Relaxed structures from a DFT study of CH2NH2 adsorbed on Ni/Si-terminated NiSi(010) (axes b < a < c)

They can include metastable forms and reference structures, such as a clean host or a free molecule. Learned potentials proposed many of the starting structures, and made any amorphous part.

A slab (CH4NNi40Si40), relaxed in rev-vdW-DF2 with the first 32 atoms held:
86
Lattice="11.2008 0 0 -5.6004 10.3126 0 0 0 22.5" pbc="T T F"
Ni 1.742 0.04 6
Ni 7.342 0.04 6
Si -0.473 0.931 6
Si 5.128 0.931 6
Ni 1.058 2.618 6
Ni 6.659 2.618 6
Si 3.273 3.509 6
Si 8.873 3.509 6
Ni 1.742 5.196 6
Ni 7.343 5.196 6
Si -0.473 6.087 6
Si 5.128 6.087 6
Ni 1.058 7.774 6
Ni 6.659 7.774 6
Si -2.328 8.666 6
Si 3.273 8.666 6
Si 2.328 1.647 7.682
Si 7.928 1.647 7.682
Ni -1.058 2.538 7.682
Ni 4.542 2.538 7.682
Si 0.473 4.225 7.682
Si 6.073 4.225 7.682
Ni -1.742 5.117 7.682
Ni 3.858 5.117 7.682
Si -3.273 6.803 7.682
Si 2.328 6.803 7.682
Ni -1.058 7.695 7.682
Ni 4.542 7.695 7.682
Si 0.473 9.382 7.682
Si 6.073 9.382 7.682
Ni -1.742 10.273 7.682
Ni 3.858 10.273 7.682
Si 5.157 0.949 9.322
Ni 6.677 2.642 9.344
Si 3.256 3.53 9.323
Ni 1.744 5.208 9.346
Ni 7.363 5.197 9.338
Si -0.458 6.08 9.348
Si -2.354 8.663 9.341
Ni 1.718 0.048 9.388
Ni 7.356 0.05 9.369
Si -0.485 0.947 9.364
Ni 1.041 2.632 9.361
Si 8.9 3.503 9.378
Si 5.138 6.099 9.352
Ni 1.071 7.779 9.392
Ni 6.648 7.788 9.376
Si 3.276 8.671 9.359
Ni -1.746 10.291 10.948
Si 2.368 1.694 11.002
Si 7.935 1.669 11.044
Ni 4.539 2.57 10.952
Si 0.478 4.204 11.047
Si 6.08 4.24 11.021
Ni -1.706 5.097 11.041
Ni 3.89 5.114 11.017
Si -3.239 6.762 11.019
Ni -1.069 7.669 11.004
Si 0.388 9.396 10.993
Ni -1.08 2.526 11.136
Si 2.35 6.763 11.061
Ni 4.508 7.702 11.069
Si 6.028 9.386 11.074
Ni 3.867 10.294 11.057
Ni 1.803 0.096 12.492
Ni 7.205 0.121 12.505
Ni 1.038 7.83 12.519
Ni 6.694 7.784 12.532
Ni 1.12 2.649 12.583
Ni 6.617 2.66 12.565
Ni 1.764 5.193 12.592
Ni 7.342 5.225 12.589
Si -2.397 8.648 12.62
Si 3.112 8.757 12.615
Si -0.35 0.908 12.741
Si 5.081 0.963 12.659
Si 3.266 3.462 12.697
Si 8.766 3.498 12.716
Si -0.363 6.057 12.666
Si 5.224 6.062 12.659
H 5.004 8.561 14.214
N 4.12 9.104 14.278
C 10.027 0.259 14.383
H 9.073 0.786 14.546
H 3.605 8.763 15.101
H 10.691 0.43 15.245

A slab (CH4NNi40Si40), relaxed in rev-vdW-DF2 with the first 32 atoms held:
86
Lattice="11.2008 0 0 -5.6004 10.3126 0 0 0 22.5" pbc="T T F"
Ni 1.742 0.04 6
Ni 7.342 0.04 6
Si -0.473 0.931 6
Si 5.128 0.931 6
Ni 1.058 2.618 6
Ni 6.659 2.618 6
Si 3.273 3.509 6
Si 8.873 3.509 6
Ni 1.742 5.196 6
Ni 7.343 5.196 6
Si -0.473 6.087 6
Si 5.128 6.087 6
Ni 1.058 7.774 6
Ni 6.659 7.774 6
Si -2.328 8.666 6
Si 3.273 8.666 6
Si 2.328 1.647 7.682
Si 7.928 1.647 7.682
Ni -1.058 2.538 7.682
Ni 4.542 2.538 7.682
Si 0.473 4.225 7.682
Si 6.073 4.225 7.682
Ni -1.742 5.117 7.682
Ni 3.858 5.117 7.682
Si -3.273 6.803 7.682
Si 2.328 6.803 7.682
Ni -1.058 7.695 7.682
Ni 4.542 7.695 7.682
Si 0.473 9.382 7.682
Si 6.073 9.382 7.682
Ni -1.742 10.273 7.682
Ni 3.858 10.273 7.682
Si 5.153 0.951 9.325
Ni 6.674 2.642 9.341
Si 3.258 3.526 9.326
Ni 1.745 5.208 9.347
Ni 7.36 5.199 9.342
Si -0.459 6.082 9.348
Si -2.355 8.664 9.34
Ni 1.717 0.048 9.393
Ni 7.356 0.05 9.372
Si -0.487 0.945 9.366
Ni 1.042 2.631 9.362
Si 8.894 3.509 9.371
Si 5.139 6.099 9.35
Ni 1.07 7.778 9.387
Ni 6.649 7.785 9.366
Si 3.277 8.668 9.365
Si 2.372 1.698 11.007
Si 7.941 1.676 11.042
Ni 4.541 2.567 10.968
Si 0.48 4.215 11.044
Si 6.086 4.229 11.028
Ni -1.708 5.103 11.042
Ni 3.888 5.113 11.006
Si -3.246 6.766 11.024
Ni -1.076 7.669 11.004
Si 0.386 9.386 10.984
Ni -1.751 10.29 10.956
Ni -1.079 2.543 11.116
Si 2.361 6.784 11.061
Ni 4.508 7.692 11.075
Si 6.031 9.358 11.062
Ni 3.868 10.287 11.064
Ni 1.794 0.09 12.489
Ni 7.222 0.104 12.475
Ni 1.053 7.84 12.51
Ni 6.695 7.78 12.543
Si -0.324 0.919 12.65
Ni 6.633 2.648 12.582
Ni 1.119 2.663 12.586
Ni 1.763 5.21 12.586
Ni 7.339 5.224 12.594
Si 5.217 6.055 12.65
Si -2.395 8.648 12.631
Si 5.109 0.944 12.654
Si 3.263 3.481 12.696
Si 8.776 3.505 12.729
Si -0.362 6.074 12.662
Si 3.164 8.752 12.714
N 9.985 0.376 14.315
H 9.093 0.906 14.333
C 4.079 9.212 14.383
H 5.037 8.684 14.497
H 10.546 0.68 15.125
H 3.449 9.014 15.263

A slab (CH4NNi40Si40), relaxed in rev-vdW-DF2 with the first 32 atoms held:
86
Lattice="11.2008 0 0 -5.6004 10.3126 0 0 0 22.5" pbc="T T F"
Ni 1.742 0.04 6
Ni 7.342 0.04 6
Si -0.473 0.931 6
Si 5.128 0.931 6
Ni 1.058 2.618 6
Ni 6.659 2.618 6
Si 3.273 3.509 6
Si 8.873 3.509 6
Ni 1.742 5.196 6
Ni 7.343 5.196 6
Si -0.473 6.087 6
Si 5.128 6.087 6
Ni 1.058 7.774 6
Ni 6.659 7.774 6
Si -2.328 8.666 6
Si 3.273 8.666 6
Si 2.328 1.647 7.682
Si 7.928 1.647 7.682
Ni -1.058 2.538 7.682
Ni 4.542 2.538 7.682
Si 0.473 4.225 7.682
Si 6.073 4.225 7.682
Ni -1.742 5.117 7.682
Ni 3.858 5.117 7.682
Si -3.273 6.803 7.682
Si 2.328 6.803 7.682
Ni -1.058 7.695 7.682
Ni 4.542 7.695 7.682
Si 0.473 9.382 7.682
Si 6.073 9.382 7.682
Ni -1.742 10.273 7.682
Ni 3.858 10.273 7.682
Si 5.137 0.944 9.334
Ni 1.041 2.627 9.338
Ni 6.659 2.627 9.333
Si 3.252 3.51 9.332
Si 8.861 3.526 9.342
Si 5.149 6.099 9.336
Ni 6.656 7.788 9.35
Si -2.354 8.666 9.344
Ni 1.732 0.045 9.368
Ni 7.354 0.043 9.367
Si -0.473 0.907 9.37
Ni 1.745 5.212 9.358
Ni 7.346 5.219 9.376
Si -0.465 6.102 9.357
Ni 1.069 7.79 9.397
Si 3.282 8.679 9.356
Si 7.957 1.634 11.024
Si 2.322 1.677 11.018
Ni -1.065 2.544 10.988
Ni 4.511 2.533 11.011
Si 0.454 4.224 11.02
Si 6.085 4.157 11.014
Ni -1.733 5.139 11.032
Ni 3.878 5.105 10.983
Ni -1.102 7.715 11.023
Ni 4.541 7.68 11.023
Si 0.417 9.412 11.014
Ni -1.752 10.299 10.99
Si -3.305 6.848 11.113
Si 2.385 6.811 11.059
Si 6.087 9.336 11.079
Ni 3.901 10.25 11.112
Ni 7.306 0.076 12.545
Ni 7.383 5.157 12.545
Si 5.305 5.997 12.523
Ni 1.052 7.842 12.499
Ni 1.749 0.128 12.556
Ni 6.673 2.609 12.574
Ni 1.072 2.689 12.583
Ni 1.744 5.23 12.552
Si -0.373 6.095 12.627
Si 5.167 0.905 12.681
Si -0.409 1.002 12.674
Si 8.831 3.424 12.684
Si 3.214 3.503 12.673
Si -2.396 8.703 12.668
Si 3.212 8.664 12.744
Ni 6.644 7.837 12.78
C 4.076 8.248 14.426
N 5.557 8.42 14.453
H 5.774 9.421 14.545
H 3.855 7.183 14.618
H 3.595 8.834 15.229
H 5.951 7.958 15.282
